Relaxed surfaces of TaTe4 (P4/mcc)

Miller indices refer to the conventional cell with roughly a = 6.6 Å, c = 6.9 Å. A slab's termination, or an adsorbate's site, needn't be the most stable one. Unless it was free, the lattice is the bulk crystal's, which may come from another functional.

A (100) slab with O added as an adsorbate (OTa4Te16), relaxed in RPBE with the first 12 atoms held:
21
Lattice="0 6.7347 0 -7.026 0 0 0 0 25.9214" pbc="T T F"
Te -3.513 0.613 6.253
Te 0 6.122 6.253
Te 0 2.112 7.401
Te -3.513 4.623 7.401
Ta -5.269 0 8.461
Ta -1.756 0 8.461
Te -3.513 2.166 9.354
Te 0 4.569 9.354
Te 0 0.981 10.593
Te -3.513 5.753 10.593
Te -3.513 0.981 12.828
Te 0 5.753 12.828
Te 0 2.243 14.058
Te -3.513 4.611 14.091
Ta -5.283 0.062 14.953
Ta -1.743 0.062 14.953
Te -3.513 2.166 16.014
Te 0 4.756 16.214
Te 0 0.975 17.048
Te -3.513 6.215 17.177
O 0 5.916 17.987

A (100) slab with CO added as an adsorbate (COTa4Te16), relaxed in RPBE with the first 12 atoms held:
22
Lattice="0 6.7347 0 -7.026 0 0 0 0 25.9214" pbc="T T F"
Te -3.513 0.613 6.253
Te 0 6.122 6.253
Te 0 2.112 7.401
Te -3.513 4.623 7.401
Ta -5.269 0 8.461
Ta -1.756 0 8.461
Te -3.513 2.166 9.354
Te 0 4.569 9.354
Te 0 0.981 10.593
Te -3.513 5.753 10.593
Te -3.513 0.981 12.828
Te 0 5.753 12.828
Te 0 2.168 14.062
Te -3.513 4.565 14.063
Ta -5.27 0 14.957
Ta -1.757 -0.001 14.956
Te -3.513 2.11 16.02
Te -0.001 4.624 16.019
Te 0 0.611 17.164
Te -3.513 6.122 17.163
C -6.455 3.324 20.974
O -0.202 3.399 21.808

A (100) slab with CO added as an adsorbate (COTa4Te16), relaxed in RPBE with the first 12 atoms held:
22
Lattice="0 6.7347 0 -7.026 0 0 0 0 25.9214" pbc="T T F"
Te -3.513 0.613 6.253
Te 0 6.122 6.253
Te 0 2.112 7.401
Te -3.513 4.623 7.401
Ta -5.269 0 8.461
Ta -1.756 0 8.461
Te -3.513 2.166 9.354
Te 0 4.569 9.354
Te 0 0.981 10.593
Te -3.513 5.753 10.593
Te -3.513 0.981 12.828
Te 0 5.753 12.828
Te -3.485 4.38 13.789
Te -7.001 1.76 14.353
Ta -5.019 6.467 15.013
Ta -1.974 6.535 15.007
Te -3.586 2.068 15.8
Te -7.017 4.61 15.962
C -1.398 0.56 16.892
Te -3.448 5.244 17.154
Te -5.206 0.43 17.946
O -1.122 1.019 17.929
